Relaxed surfaces of Bi7Ta3O18 (C2/m)

Miller indices refer to the conventional cell with roughly a = 32.6 Å, b = 7.7 Å, c = 6.7 Å, beta = 93.7°. A slab's termination, or an adsorbate's site, needn't be the most stable one. Unless it was free, the lattice is the bulk crystal's, which may come from another functional.

A (22-1) slab (56 Bi, 144 O and 24 Ta atoms), relaxed in r2SCAN with the first 90 atoms held:
224
Lattice="15.3419 0 0 -2.7885 16.3515 0 0 0 28.0904" pbc="T T F"
O 0.457 7.953 11.739
O 13.878 1.788 11.813
O 7.959 12.556 11.841
O 2.632 5.62 11.864
O 4.685 12.556 11.874
O 10.166 6.056 12.019
O 5.753 6.294 11.984
O 3.733 0.031 12.24
O -1.22 10.161 12.249
O 11.814 12.599 12.196
Bi 0.764 1.705 12.269
Bi 2.581 8.132 12.329
Ta 4.401 1.841 12.406
Ta 12.074 1.841 12.409
Ta -1.394 8.176 12.417
Ta 6.277 8.176 12.417
O 0.593 12.465 12.367
Ta 0.48 14.51 12.425
Bi 4.428 14.533 12.366
Ta 8.153 14.51 12.428
Bi 8.125 1.818 12.469
O 11.961 3.886 12.467
Bi 9.973 8.22 12.506
O 0.739 3.752 12.638
O 13.773 6.19 12.585
Bi 11.79 14.646 12.565
O 8.821 16.321 12.594
O 2.388 10.295 12.815
O 6.8 10.057 12.85
O 4.595 3.795 12.993
O 7.868 3.796 12.96
O 9.921 10.731 12.971
O -1.325 14.563 13.021
O 12.096 8.398 13.095
O 10.156 2.208 13.238
O 2.778 2.12 13.743
O 4.794 8.288 13.731
O 6.738 14.446 13.698
O 5.666 1.34 13.812
O 7.483 7.436 13.814
O 9.468 13.873 13.777
Bi 2.631 4.503 13.874
Bi 10.32 4.497 13.905
Bi 14.031 4.53 13.962
Bi 0.474 10.801 14.013
Bi 6.297 4.987 14.077
Bi 8.082 11.257 14.128
Bi 4.14 11.285 14.216
Bi 11.793 11.29 14.185
O 12.645 1.915 14.313
O -0.712 8.351 14.276
O 3.993 13.667 14.348
O 1.104 14.447 14.279
O 0.033 1.342 14.393
O 1.977 7.499 14.359
O 11.957 13.58 14.852
O 10.017 7.389 14.995
O 8.096 1.224 15.069
O 12.192 5.056 15.12
O -1.097 11.992 15.13
O 2.176 11.992 15.097
O -0.029 5.73 15.24
O 4.383 5.492 15.275
Bi 10.323 1.141 15.526
O 8.34 9.597 15.505
O 6.032 12.035 15.452
O 10.504 15.818 15.496
Bi 12.14 7.568 15.585
O 10.152 11.901 15.623
Bi -1.354 13.969 15.622
Bi 2.342 1.255 15.725
Ta 6.291 1.277 15.665
Ta 13.96 1.278 15.662
O 6.178 3.323 15.724
Ta 0.494 7.612 15.673
Ta 8.165 7.612 15.673
Ta 2.37 13.946 15.684
Ta 10.039 13.947 15.681
O 7.991 5.626 15.842
Bi 4.19 7.656 15.762
Bi 6.007 14.083 15.821
O 10.298 3.188 15.894
O 3.038 15.757 15.85
O 1.018 9.493 16.106
O 11.947 9.731 16.071
O 2.086 3.232 16.216
O 14.154 3.232 16.249
O 4.139 10.168 16.227
O 8.234 13.999 16.277
O 6.314 7.835 16.351
Bi 10.155 5.366 7.703
O 12.375 15.18 7.706
O 9.082 3.344 7.813
Bi 12.112 11.352 7.782
Bi 0.385 12.455 7.787
Bi 8.166 12.498 7.848
O 0.184 14.587 7.858
O 11.784 2.537 8.035
O 10.666 9.678 7.961
O 13.314 9.48 8.066
O 8.189 14.635 8.252
O 6.059 8.887 8.52
O 10.282 12.897 8.497
O 4.288 2.167 8.632
O 11.578 6.93 8.591
O -1.6 12.921 8.598
O 9.592 0.565 8.719
O 8.609 6.28 8.722
O 1.908 0.478 8.846
O 2.178 13.067 8.841
O 2.249 4.117 8.911
Ta -1.562 15.003 8.853
Ta 10.193 2.374 8.967
O 0.576 6.586 8.957
Bi 8.25 8.669 9.01
Bi 10.407 14.955 9.048
Bi 6.415 2.274 9.075
Ta 11.881 8.696 9.122
O 6.444 13.078 9.099
Ta 2.508 2.286 9.276
Ta 6.416 15.095 9.252
O 4.599 15.201 9.298
Ta 4.406 8.914 9.395
O 4.287 10.881 9.369
O 8.22 10.98 9.363
Bi 13.618 2.24 9.455
O 6.459 4.261 9.538
O 4.007 7.054 9.484
Bi 0.246 8.515 9.469
Bi 1.896 15.05 9.45
O 10.496 4.449 9.635
O 0.328 11.267 9.616
O 2.375 9.244 9.764
O 13.686 4.226 9.867
O 12.145 10.941 9.866
O 0.576 2.477 10.003
Bi 0.722 4.94 10.311
O 12.496 14.906 10.353
O 11.53 1.923 10.55
O 8.692 2.657 10.497
O 13.268 8.105 10.542
O 10.426 8.821 10.471
O -0.036 14.53 10.486
Bi 8.29 4.988 10.562
Bi 4.385 5.283 10.575
Bi 2.458 11.493 10.566
Bi 6.244 11.49 10.702
Bi 12.119 5.529 10.847
Bi -1.346 11.92 10.941
O 7.633 8.157 10.977
Bi 10.068 11.776 10.955
O 5.811 1.816 11.107
O 3.04 2.394 11.066
O 9.8 14.247 11.063
O 6.828 15.145 11.064
O 4.96 8.993 11.167
O 2.427 14.3 11.514
O 4.344 1.487 16.576
O 1.811 6.795 16.923
O -0.057 0.642 17.026
O 12.313 1.54 17.027
O 3.731 13.394 17.024
O 0.959 13.971 16.983
Bi 8.117 3.867 17.149
Bi 12.045 4.011 17.136
O -0.863 7.63 17.113
Bi 9.994 10.259 17.243
Bi 0.527 4.298 17.389
Bi 4.313 4.294 17.525
O 8.844 7.682 17.548
Bi 2.386 10.505 17.516
Bi -1.519 10.8 17.528
O 10.583 13.864 17.541
O 6.807 1.258 17.605
O 11.687 6.966 17.62
O -1.921 13.13 17.594
O 9.616 0.882 17.737
Bi 6.049 10.847 17.779
O 6.195 13.311 18.087
O 9.968 4.847 18.225
O 8.427 11.562 18.224
O 4.396 6.544 18.327
O 6.443 4.521 18.474
O 11.616 11.339 18.456
Bi 4.875 0.737 18.64
Bi 6.525 7.272 18.621
O 2.764 8.734 18.606
O 0.312 11.527 18.552
Bi 8.495 13.548 18.635
O 13.893 4.808 18.727
O 2.484 4.907 18.721
Ta 2.365 6.873 18.695
O 2.172 0.586 18.792
Ta 0.355 0.693 18.838
Ta 4.263 13.501 18.814
Bi 11.706 0.833 19.042
O 0.326 2.709 18.991
Ta 10.232 7.091 18.969
Bi 0.355 13.514 19.016
Bi 13.863 7.119 19.08
O 6.195 9.202 19.133
Ta 11.919 13.414 19.123
Ta 8.333 0.785 19.237
O 4.593 2.72 19.25
O 4.521 11.671 19.179
O 4.863 15.31 19.244
O 13.504 9.508 19.368
O 12.521 15.222 19.372
O 8.37 2.867 19.492
O 10.535 8.858 19.499
O 2.483 13.621 19.458
O 11.831 2.89 19.593
O 0.712 6.9 19.571
O 13.924 1.153 19.838
O 8.798 6.307 20.025
O 11.447 6.11 20.13
O 10.329 13.25 20.055
O 6.587 1.201 20.232
Bi 13.947 3.289 20.242
Bi 6.386 3.333 20.303
Bi 10.001 4.436 20.309
O 13.031 12.444 20.277
O 9.737 0.607 20.385
Bi 11.958 10.421 20.387

A (210) slab (42 Bi, 108 O and 18 Ta atoms), relaxed in r2SCAN with the first 66 atoms held:
168
Lattice="6.6601 0 0 -2.0734 35.6387 0 0 0 25.8184" pbc="T T F"
Bi 1.953 6.683 10.924
Bi 0.917 24.487 10.891
O 4.029 5.778 10.992
O 5.84 10.979 10.979
Bi 2.972 10.483 11.213
Bi 1.614 28.408 11.164
O -1.253 27.911 11.398
O 0.558 33.113 11.385
Bi 3.67 14.404 11.486
O 2.992 23.86 11.547
Bi 2.633 32.208 11.453
O 1.943 4.406 11.653
O 4.799 21.589 11.843
O -1.153 30.761 11.768
O 2.309 0.216 11.854
Bi 4.744 17.949 11.895
Bi 6.137 -0.002 11.958
Ta 3.982 4.078 12.136
O 2.07 17.447 12.133
Ta 2.946 21.896 12.133
O 1.837 26.405 12.11
O 0.907 22.478 12.187
O 3.032 8.173 12.305
O -0.116 13.242 12.404
Bi 4.041 25.77 12.41
O 3.185 29.312 12.43
O 5.836 4.108 12.558
Bi 5.15 7.526 12.61
O 1.402 10.887 12.716
O 2.293 20.17 12.722
O 4.772 16.068 12.784
O 4.36 33.799 12.826
Ta -0.518 11.349 12.909
Ta -1.555 29.168 12.909
O 0.851 6.629 13.034
O -0.81 24.536 12.993
O 3.33 2.527 13.096
O 4.222 11.81 13.102
Bi 0.473 15.171 13.208
O -0.213 18.589 13.26
O 5.74 9.455 13.415
O 0.365 29.024 13.388
Bi -0.491 32.566 13.409
O 2.592 14.524 13.514
O 4.717 0.219 13.632
Ta 2.678 0.801 13.685
O 3.554 5.25 13.686
Ta 1.641 18.619 13.682
O 1.713 31.93 13.709
Bi 0.88 4.748 13.923
Bi -0.514 22.699 13.861
O 0.824 1.108 13.975
O 3.315 22.481 13.964
O 4.703 27.575 14.05
O 3.68 18.291 14.165
Bi 1.953 8.293 14.333
O 0.558 34.476 14.271
O 2.992 25.223 14.433
Bi 0.917 26.128 14.365
O 4.803 30.424 14.42
Bi 2.651 12.214 14.605
Bi 1.936 29.928 14.655
O -0.217 11.718 14.839
O 1.594 16.919 14.827
Bi 3.67 16.014 14.894
Bi 2.633 33.849 14.927
O 3.089 21.837 7.466
O 3.948 4.039 7.56
Bi 2.008 4.894 7.576
Bi 1.105 22.78 7.584
O 4.731 26.534 7.857
Bi 1.915 9.004 7.999
O -0.117 8.165 8.19
O 0.893 20.748 8.241
O 0.348 10.777 8.266
O 5.794 2.087 8.511
O 2.627 6.737 8.483
Bi 4.307 24.54 8.521
O 1.084 16.192 8.57
Bi 3.402 34.093 8.675
Ta 4.044 2.451 8.789
O 4.174 9.818 8.845
Bi 5.553 16.366 8.768
Ta 2.885 20.454 8.774
O 2.128 24.322 8.799
O 1.186 33.68 8.772
O 2.024 3.322 8.956
O -0.758 29.105 9.029
O 3.193 0.796 9.092
Bi 5.184 6.461 9.059
O 4.698 20.114 9.125
O 2.262 18.651 9.318
Ta 5.937 9.741 9.377
O -0.251 22.903 9.391
O 0.166 5.153 9.509
Ta 4.875 27.61 9.461
O 3.801 32.287 9.494
O 3.14 28.072 9.643
O 5.488 14.537 9.653
Bi -0.454 31.184 9.788
O -1.32 34.785 9.822
O 1.519 9.224 10.043
Bi 0.548 13.19 10.143
Ta 1.773 16.994 10.12
O 3.664 16.454 10.192
O 2.498 21.461 10.24
O 4.995 25.626 10.195
Ta 0.505 34.771 10.157
Bi -0.302 20.953 10.274
Bi 0.475 3.23 10.397
O 4.391 3.077 10.515
O 2.598 12.49 10.534
O -0.238 17.332 10.503
O 1.471 30.63 10.499
O 5.628 8.045 10.553
O 2.643 34.672 10.641
O 1.581 14.997 10.915
O 4.043 7.7 14.904
O 0.907 23.663 15.178
O 5.862 5.365 15.315
O 3.026 10.207 15.284
O -0.004 14.652 15.266
O 1.233 19.62 15.303
O 2.079 27.706 15.32
Bi 5.148 19.467 15.422
Bi 5.926 1.744 15.544
O 3.126 1.236 15.578
O 1.959 6.243 15.627
O -1.445 32.71 15.624
Ta 3.851 5.703 15.699
Bi 5.075 9.507 15.675
Ta 3.045 23.565 15.661
O 4.104 13.473 15.776
O 4.87 23.551 15.996
Bi 4.004 27.151 16.03
O 0.136 8.16 16.165
O 0.41 30.263 16.175
O 5.458 17.544 16.31
O -0.251 26.049 16.325
Ta -0.314 12.956 16.442
Ta -1.325 30.726 16.358
O 3.801 35.433 16.428
O 3.362 4.046 16.501
O 0.926 2.583 16.693
O 2.43 21.901 16.726
Bi 0.439 16.236 16.759
O 4.308 29.231 16.79
O 3.599 19.375 16.862
Ta 2.738 2.243 17.044
O 1.449 12.879 16.974
Ta 1.579 20.246 17.029
O 2.364 24.656 17.046
O 1.422 34.014 17.019
Bi 0.071 6.331 17.051
Bi 0.148 24.243 17.143
O 4.54 6.505 17.249
O 2.996 15.96 17.336
O -0.171 20.61 17.307
Bi -0.757 33.796 17.297
O 4.73 1.949 17.577
O 5.275 11.92 17.552
O 5.74 14.532 17.628
Bi 3.709 13.693 17.819
O -1.18 31.801 17.961
Bi 3.615 17.803 18.243
Bi 2.445 35.556 18.234
O 1.676 18.658 18.259
O 2.534 0.86 18.352

A (201) slab (28 Bi, 72 O and 12 Ta atoms), relaxed in r2SCAN with the first 46 atoms held:
112
Lattice="7.6121 0 0 -3.8061 17.8557 0 0 0 28.6666" pbc="T T F"
O 0 11.616 11.955
Bi 1.885 2.356 12.106
Bi 5.727 2.356 12.106
O 0 5.279 12.483
O 3.806 11.973 12.476
O -1.552 14.539 12.522
O 1.552 14.539 12.522
Ta 1.901 5.823 12.698
Ta 5.711 5.823 12.698
Bi 0 9.727 12.826
O 3.806 6.211 12.922
O -2.275 17.235 12.917
O 2.275 17.235 12.917
Bi 3.806 10.012 13.085
O 0 2.137 13.406
O 3.806 1.657 13.46
Bi 3.806 13.984 13.521
O 2.21 4.015 13.614
O 5.402 4.015 13.614
Bi 0 13.529 13.658
Bi 0 17.419 14.213
O 1.508 6.761 14.305
O 6.104 6.761 14.305
O -1.508 10.465 14.362
O 1.508 10.465 14.362
Bi 3.806 17.662 14.453
Bi 0 3.696 15.009
Bi 3.806 3.241 15.146
O -2.21 13.21 15.053
O 2.21 13.21 15.053
O 3.806 15.568 15.207
O 0 15.088 15.261
Bi 3.806 7.213 15.581
O 3.806 11.014 15.745
O -1.531 17.846 15.75
O 1.531 17.846 15.75
Bi 0 7.499 15.84
Ta -1.901 11.403 15.968
Ta 1.901 11.403 15.968
O 1.552 2.686 16.144
O 6.061 2.686 16.144
O 3.806 5.252 16.19
O 0 11.946 16.184
Bi -1.885 14.869 16.561
Bi 1.885 14.869 16.561
O 0 5.609 16.711
O 0 16.94 8.002
Bi 0 14.8 8.369
O -1.433 7.365 8.699
O 1.433 7.365 8.699
O -2.053 10.396 9.009
O 2.053 10.396 9.009
Bi 0 0.862 9.214
O 3.806 2.661 9.204
O 0 12.565 9.415
Bi 3.806 0.408 9.558
Bi 3.806 4.65 9.647
Bi 0 6.199 9.789
O -1.54 15.018 9.757
O 1.54 15.018 9.757
Ta 1.935 8.742 9.887
Ta 5.677 8.742 9.887
O 3.806 8.303 10.026
O -2.241 17.725 10.159
O 2.241 17.725 10.159
O 0 9.043 10.378
Bi -1.766 11.954 10.446
Bi 1.766 11.954 10.446
O 0 2.326 10.642
O 2.29 4.402 11.096
O 5.322 4.402 11.096
O 1.558 7.089 11.306
O 6.054 7.089 11.306
O 3.806 15.558 11.302
Ta -1.928 16.04 11.349
Ta 1.928 16.04 11.349
O 0 16.698 11.371
O 2.14 9.883 11.646
O 5.472 9.883 11.646
O 2.14 7.342 17.021
O 5.472 7.342 17.021
O 0 0.527 17.296
Ta 1.928 1.185 17.317
Ta 5.684 1.185 17.317
O 3.806 1.667 17.364
O -1.558 10.136 17.361
O 1.558 10.136 17.361
O -2.29 12.824 17.571
O 2.29 12.824 17.571
O 0 14.9 18.024
Bi 1.766 5.272 18.221
Bi 5.846 5.272 18.221
O 0 8.182 18.289
O -1.565 17.356 18.507
O 1.565 17.356 18.507
O 3.806 8.923 18.641
Ta 1.935 8.484 18.779
Ta 5.677 8.484 18.779
O 1.54 2.208 18.909
O 6.073 2.208 18.909
Bi 0 11.026 18.877
Bi 3.806 12.575 19.019
Bi 3.806 16.817 19.109
O 0 4.66 19.251
O 3.806 14.565 19.463
Bi 0 16.364 19.453
O 2.053 6.829 19.658
O 5.559 6.829 19.658
O -1.433 9.861 19.967
O 1.433 9.861 19.967
Bi 0 2.425 20.297
O 0 0.286 20.665

A (100) slab (14 Bi, 36 O and 6 Ta atoms), relaxed in r2SCAN with the first 34 atoms held:
56
Lattice="6.6601 0 0 0 7.6121 0 0 0 31.0116" pbc="T T F"
O 5.809 0 9.933
O 2.631 2.21 10.036
O 6.433 3.806 10.031
O 2.631 5.402 10.036
Bi 1.51 0 10.926
Bi 4.707 1.885 10.884
Bi 4.707 5.727 10.884
Bi 1.582 3.806 11.395
O 3.628 0 11.641
O 3.787 3.806 12.098
O 0.92 1.552 12.326
O 0.92 6.061 12.326
O 0.217 3.806 13.764
O 5.258 1.531 13.919
O 5.258 6.081 13.919
Bi 3.688 0 14.196
Ta 0.518 1.903 14.254
Bi 4.009 3.806 14.312
Ta 0.518 5.709 14.254
O 2.439 2.275 14.589
O 2.439 5.337 14.589
O 0.82 0 14.745
O 0.116 2.255 16.182
O 0.116 5.358 16.182
O 3.91 0 16.41
O 4.068 3.806 16.867
Bi 6.115 0 17.113
Bi 2.99 1.921 17.625
Bi 6.187 3.806 17.582
Bi 2.99 5.691 17.625
O 1.264 0 18.477
O 5.066 1.596 18.472
O 5.066 6.016 18.472
O 1.888 3.806 18.575
O 3.328 5.892 6.094
O 2.372 3.742 7.582
Ta 2.8 5.711 7.749
Bi 5.931 7.565 7.813
O 0.834 1.542 7.945
O 0.823 6.028 7.878
Bi 6.235 3.904 7.955
O 3.114 0.07 8.148
Ta 2.691 1.956 8.181
O 4.667 2.238 8.33
O 4.727 5.424 8.499
O 2.97 5.992 20.015
O 3.028 1.566 20.176
Ta 5.006 1.85 20.328
O 4.578 3.734 20.36
O 0.201 2.263 20.563
O 0.214 5.388 20.627
Bi 1.463 7.516 20.552
Bi 1.767 3.854 20.695
Ta 4.899 5.706 20.762
O 5.32 0.064 20.929
O 4.383 5.517 22.419

A (100) slab with H added as an adsorbate (14 Bi, 1 H, 36 O and 6 Ta atoms, net moment 1 μB), relaxed in r2SCAN with the first 18 atoms held:
57
Lattice="6.6601 0 0 0 7.6121 0 0 0 31.0116" pbc="T T F"
O 3.328 5.892 6.093
O 2.372 3.742 7.581
Ta 2.8 5.711 7.748
Bi 5.931 7.565 7.812
O 0.834 1.542 7.944
O 0.823 6.028 7.877
Bi 6.235 3.904 7.955
O 3.114 0.07 8.147
Ta 2.691 1.956 8.18
O 4.667 2.238 8.329
O 4.727 5.424 8.498
O 5.809 0 9.933
O 2.631 2.21 10.036
O 6.433 3.806 10.03
O 2.631 5.402 10.036
Bi 1.51 0 10.925
Bi 4.707 1.885 10.883
Bi 4.707 5.727 10.883
Bi 1.593 3.958 11.336
O 3.598 7.585 11.627
O 3.776 3.808 12.177
O 0.981 6.06 12.431
O 1.152 1.481 12.555
O 0.39 3.792 13.991
O 5.419 6.04 14.136
O 5.485 1.508 14.349
Ta 0.695 1.884 14.344
Bi 4.23 3.875 14.308
Bi 3.86 7.579 14.254
Ta 0.723 5.72 14.354
O 2.629 5.359 14.616
O 2.66 2.239 14.902
O 1.033 7.583 14.931
O 0.347 5.388 16.366
O 3.972 7.475 16.447
O 0.555 2.276 16.45
O 4.15 3.873 16.85
Bi 2.784 2.057 17.171
Bi 6.239 7.524 17.174
Bi 6.3 3.844 17.7
Bi 3.09 5.756 17.694
O 5.088 1.547 18.527
O 1.371 0.072 18.579
O 5.15 6.006 18.561
O 1.93 3.674 18.652
O 3.09 5.997 20.1
Ta 5.043 1.794 20.332
O 4.631 3.732 20.445
O 0.26 5.279 20.534
Ta 5.05 5.67 20.624
Bi 1.573 7.533 20.636
O 3.122 1.552 20.693
O 0.246 2.19 20.723
Bi 1.882 3.694 20.737
O 5.408 7.587 20.949
O 4.595 5.506 22.52
H 4.637 6.282 23.082

A (100) slab (14 Bi, 36 O and 6 Ta atoms), relaxed in r2SCAN with the first 18 atoms held:
56
Lattice="6.6601 0 0 0 7.6121 0 0 0 31.0116" pbc="T T F"
O 3.328 5.892 6.093
O 2.372 3.742 7.581
Ta 2.8 5.711 7.748
Bi 5.931 7.565 7.812
O 0.834 1.542 7.944
O 0.823 6.028 7.877
Bi 6.235 3.904 7.955
O 3.114 0.07 8.147
Ta 2.691 1.956 8.18
O 4.667 2.238 8.329
O 4.727 5.424 8.498
O 5.809 0 9.933
O 2.631 2.21 10.036
O 6.433 3.806 10.03
O 2.631 5.402 10.036
Bi 1.51 0 10.925
Bi 4.707 1.885 10.883
Bi 4.707 5.727 10.883
Bi 1.561 3.997 11.391
O 3.646 0.029 11.594
O 3.799 3.748 12.09
O 0.828 6.055 12.297
O 1.1 1.496 12.442
O 5.262 1.503 13.784
O 0.198 3.786 13.767
O 5.212 6.033 13.96
Ta 0.434 1.897 14.249
Bi 3.649 7.588 14.152
Bi 4.048 3.879 14.291
Ta 0.507 5.711 14.311
O 2.429 5.333 14.424
O 2.438 2.247 14.82
O 0.782 7.571 14.773
O 0.11 2.24 16.17
O 0.112 5.269 16.183
O 3.885 0.167 16.299
O 3.992 3.685 16.775
Bi 2.7 1.953 17.037
Bi 6.011 7.449 17.232
Bi 6.02 3.8 17.647
Bi 2.8 5.686 17.976
O 4.863 1.453 18.438
O 5.02 5.86 18.372
O 1.832 3.798 18.68
O 1.173 7.462 18.655
O 3.012 5.975 20.111
Ta 4.858 1.712 20.275
O 4.633 3.645 20.263
O 0.166 2.083 20.627
O 3.034 1.477 20.697
O 0.194 5.267 20.695
Bi 1.258 7.504 20.747
Bi 1.663 3.664 20.795
Ta 4.892 5.564 20.827
O 5.426 7.528 20.808
O 4.454 5.383 22.498
